Relaxed surfaces of Ba2O (Ibam)

Miller indices refer to the conventional cell with roughly a = 7.0 Å, b = 12.9 Å, c = 6.5 Å. A slab's termination, or an adsorbate's site, needn't be the most stable one. Unless it was free, the lattice is the bulk crystal's, which may come from another functional.

A (010) slab (8 Ba and 4 O atoms, net moment 0.2 μB), relaxed in r2SCAN+rVV10:
12
Lattice="6.5111 0 0 0 6.8273 0 0 0 24.9683" pbc="T T F"
Ba 0 1.344 7.86
Ba 3.256 5.483 7.86
O 1.628 0 9.143
O 4.883 0 9.143
Ba 3.256 1.366 10.503
Ba 0 5.462 10.503
Ba 0 2.048 14.466
Ba 3.256 4.779 14.466
O 1.628 3.414 15.825
O 4.883 3.414 15.825
Ba 3.256 2.07 17.109
Ba 0 4.758 17.109

A (130) slab (12 Ba and 6 O atoms, net moment 1.8 μB), relaxed in r2SCAN+rVV10 with the first 8 atoms held:
18
Lattice="6.5111 0 0 3.2555 12.1465 0 0 0 26.8223" pbc="T T F"
Ba 6.511 5.555 11.58
Ba 6.511 10.445 11.571
Ba 6.511 0.583 13.028
O 4.883 10.878 13.411
O 8.139 10.878 13.411
Ba 3.256 9.027 13.794
Ba 3.256 4.055 15.242
Ba 6.511 11.312 15.251
Ba 6.511 4.241 8.051
Ba 3.256 6.78 9.241
O 1.627 4.966 9.717
O 4.884 4.966 9.717
Ba 3.256 3.187 10.375
Ba 6.511 6.424 16.447
O 1.629 4.644 17.106
O 4.883 4.644 17.106
Ba 6.511 2.83 17.581
Ba 3.256 5.37 18.771

A (110) slab (8 Ba and 4 O atoms, net moment 0.1 μB), relaxed in r2SCAN+rVV10:
12
Lattice="6.5111 0 0 3.2555 7.3697 0 0 0 25.4731" pbc="T T F"
Ba 3.256 3.73 7.933
Ba 6.511 1.294 9.193
O 1.64 3.108 9.648
O 4.871 3.108 9.648
Ba 6.511 4.91 10.316
Ba 3.256 2.57 11.527
Ba 3.256 6.917 13.946
Ba 6.511 4.577 15.157
O 4.871 6.379 15.825
O 8.151 6.379 15.825
Ba 3.256 0.824 16.28
Ba 3.256 5.757 17.54

A (100) slab (16 Ba and 8 O atoms, net moment 0.8 μB), relaxed in r2SCAN+rVV10:
24
Lattice="6.5111 0 0 0 13.0629 0 0 0 28.7501" pbc="T T F"
Ba 3.256 1.372 8.042
Ba 0 11.69 8.042
O 1.628 0 9.258
O 4.883 0 9.258
Ba 0 1.303 10.712
Ba 3.256 11.76 10.712
Ba 3.256 5.186 11.248
Ba 0 7.876 11.248
O 1.628 6.531 12.527
O 4.883 6.531 12.527
Ba 0 5.195 13.91
Ba 3.256 7.868 13.91
Ba 3.256 1.337 14.84
Ba 0 11.726 14.84
O 1.628 0 16.223
O 4.883 0 16.223
Ba 0 1.345 17.502
Ba 3.256 11.718 17.502
Ba 3.256 5.229 18.038
Ba 0 7.834 18.038
O 1.628 6.531 19.493
O 4.883 6.531 19.493
Ba 0 5.159 20.708
Ba 3.256 7.904 20.708

A (010) slab (8 Ba and 4 O atoms), relaxed in RPBE:
12
Lattice="6.5111 0 0 0 6.8273 0 0 0 25.0154" pbc="T T F"
Ba 0 1.347 7.737
Ba 3.256 5.48 7.737
O 1.628 0 9.056
O 4.883 0 9.056
Ba 3.256 1.373 10.455
Ba 0 5.454 10.455
Ba 0 2.041 14.561
Ba 3.256 4.786 14.561
O 1.628 3.414 15.96
O 4.883 3.414 15.96
Ba 3.256 2.066 17.278
Ba 0 4.761 17.278
